Relaxed structures: La2Rh3Ni

In La2Rh3Ni, a fraction x of the Rh atoms was replaced by Co. Every composition used one cell of 6 atoms with 3 of these sites, and the atoms and the lattice relaxed.

La2Rh3Ni (R-3m), relaxed in PBEsol:
{"group": "R-3m", "cell": {"a": 5.404, "c": 12.453}, "sites": [["La", "6c", 0, 0, 0.373], ["Ni", "3a", 0, 0, 0], ["Rh", "9d", 0, 0.5, 0.5]]}

La2Rh3Ni (R-3m), relaxed in HSE12s:
{"group": "R-3m", "cell": {"a": 5.457, "c": 12.411}, "sites": [["La", "6c", 0, 0, 0.3712], ["Ni", "3a", 0, 0, 0], ["Rh", "9d", 0, 0.5, 0.5]]}

La2CoRh2Ni (C2/m), relaxed in HSE06:
{"group": "C2/m", "cell": {"a": 8.839, "b": 5.5, "c": 5.096, "beta": 123.95}, "sites": [["Co", "2c", 0, 0, 0.5], ["La", "4i", 0.133, 0.5, 0.3797], ["Ni", "2a", 0, 0, 0], ["Rh", "4e", 0.25, 0.25, 0]]}

La2CoRh2Ni (C2/m), relaxed in HSE12s (doubtful: it relaxed to a cell whose proportions differ from the given one's by over 8%):
{"group": "C2/m", "cell": {"a": 8.991, "b": 5.686, "c": 4.898, "beta": 122.18}, "sites": [["Co", "2c", 0, 0, 0.5], ["La", "4i", 0.139, 0.5, 0.3848], ["Ni", "2a", 0, 0, 0], ["Rh", "4e", 0.25, 0.25, 0]]}

La2Co2RhNi (C2/m), spin-polarized, relaxed in r2SCAN (doubtful):
{"group": "C2/m", "cell": {"a": 9.247, "b": 4.942, "c": 5.492, "beta": 123.98}, "sites": [["Co", "4f", 0.25, 0.25, 0.5], ["La", "4i", 0.1178, 0.5, 0.8606], ["Ni", "2a", 0, 0, 0], ["Rh", "2c", 0, 0, 0.5]]}

La2Co2RhNi (C2/m), spin-polarized, relaxed in HSE12s (doubtful):
{"group": "C2/m", "cell": {"a": 9.56, "b": 4.949, "c": 5.814, "beta": 122.07}, "sites": [["Co", "4e", 0.25, 0.25, 0], ["La", "4i", 0.1125, 0.5, 0.361], ["Ni", "2a", 0, 0, 0], ["Rh", "2c", 0, 0, 0.5]]}

La2Co3Ni (R-3m), spin-polarized, relaxed in r2SCAN (doubtful):
{"group": "R-3m", "cell": {"a": 4.978, "c": 14.174}, "sites": [["Co", "9d", 0, 0.5, 0.5], ["La", "6c", 0, 0, 0.383], ["Ni", "3a", 0, 0, 0]]}
